Relaxed structures from a DFT study of the gas-phase reaction MoO2Br2 + Si(OOH)(OSiH3)3 → MoO2(OOSi(OSiH3)3)Br + HBr; second reactant: a molecular model of a hydroperoxide, surface modeled: silica

They can include metastable forms and fragments. Learned potentials proposed many of the starting structures.

A free molecule (1 Br, 9 H, 1 Mo, 7 O and 4 Si atoms, singlet), relaxed in ωB97X-D3(BJ):
22
pbc="F F F"
Mo -0.131 -2.606 -0.103
Br 2.253 -2.293 -0.544
O -0.87 -2.606 -1.6
O -0.189 -4.168 0.449
O -1.303 -1.633 1.128
O 0.013 -1.165 1.539
Si 0.094 0.384 0.821
O -0.068 -0.022 -0.732
Si -0.276 0.392 -2.327
H -1.691 0.178 -2.694
H 0.071 1.83 -2.452
H 0.638 -0.437 -3.137
O -1.095 1.298 1.368
Si -2.754 1.236 1.354
H -3.207 0.675 0.058
H -3.233 2.63 1.501
H -3.231 0.405 2.481
O 1.524 0.976 1.191
Si 3.043 1.175 0.557
H 2.968 1.074 -0.92
H 3.498 2.529 0.949
H 3.947 0.147 1.114

The reactants' complex (2 Br, 10 H, 1 Mo, 7 O and 4 Si atoms, singlet), relaxed in ωB97X-D3(BJ):
24
pbc="F F F"
Mo -0.204 -1.819 2.524
Br -1.955 -0.178 2.331
Br 0.003 -3.521 0.846
O 1.247 -1.176 3.054
O -0.742 -2.701 3.813
O 1.718 0.405 0.868
H 1.931 0.083 1.766
O 0.647 -0.499 0.543
Si -0.107 0.181 -0.812
O -0.674 1.637 -0.439
Si -0.173 2.996 0.352
H -1.158 4.061 0.05
H -0.135 2.749 1.813
H 1.171 3.396 -0.132
O 0.985 0.261 -1.985
Si 2.591 -0.017 -2.236
H 3.021 -1.223 -1.488
H 3.377 1.162 -1.801
H 2.776 -0.233 -3.691
O -1.283 -0.846 -1.156
Si -2.906 -1.114 -1.067
H -3.601 0.113 -0.611
H -3.377 -1.489 -2.422
H -3.155 -2.228 -0.122
